Relaxed surfaces of KHf2N3 (P63/mmc)

Miller indices refer to the conventional cell with roughly a = 3.3 Å, c = 18.2 Å. A slab's termination, or an adsorbate's site, needn't be the most stable one. Unless it was free, the lattice is the bulk crystal's, which may come from another functional.

A (0001) slab (8 Hf, 4 K and 12 N atoms), relaxed in r2SCAN:
24
Lattice="3.2571 0 0 0 5.6415 0 0 0 33.6557" pbc="T T F"
K 0 5.577 8.019
N 1.629 0.918 9.909
N 0 3.796 9.961
Hf 0 1.906 10.831
Hf 1.629 4.695 10.922
N 0 0.012 12.322
N 1.629 2.817 12.295
Hf 1.629 0.947 13.711
Hf 0 3.764 13.728
N 0 1.888 14.688
N 1.629 4.703 14.687
K 0 0.005 16.825
K 1.629 2.826 16.831
N 0 1.882 18.969
N 1.629 4.709 18.968
Hf 1.629 0.943 19.927
Hf 0 3.768 19.945
N 1.629 2.833 21.334
N 0 5.638 21.36
Hf 0 1.874 22.734
Hf 1.629 4.727 22.824
N 1.629 0.975 23.695
N 0 3.739 23.747
K 1.629 2.757 25.637

A (0001) slab (4 Hf, 2 K and 6 N atoms), relaxed in r2SCAN with the first 5 atoms held:
12
Lattice="3.2571 0 0 -1.6286 2.8207 0 0 0 31.5149" pbc="T T F"
N 0 0 12.304
Hf 1.629 0.94 13.723
N 0 1.88 14.687
K 0 0 16.828
N 0 1.88 18.969
K 0 0 7.871
N 1.629 0.94 9.91
Hf 0 1.88 10.913
Hf 1.629 0.94 19.981
N 0 0 21.295
Hf 0 1.88 22.84
N 1.629 0.94 23.616
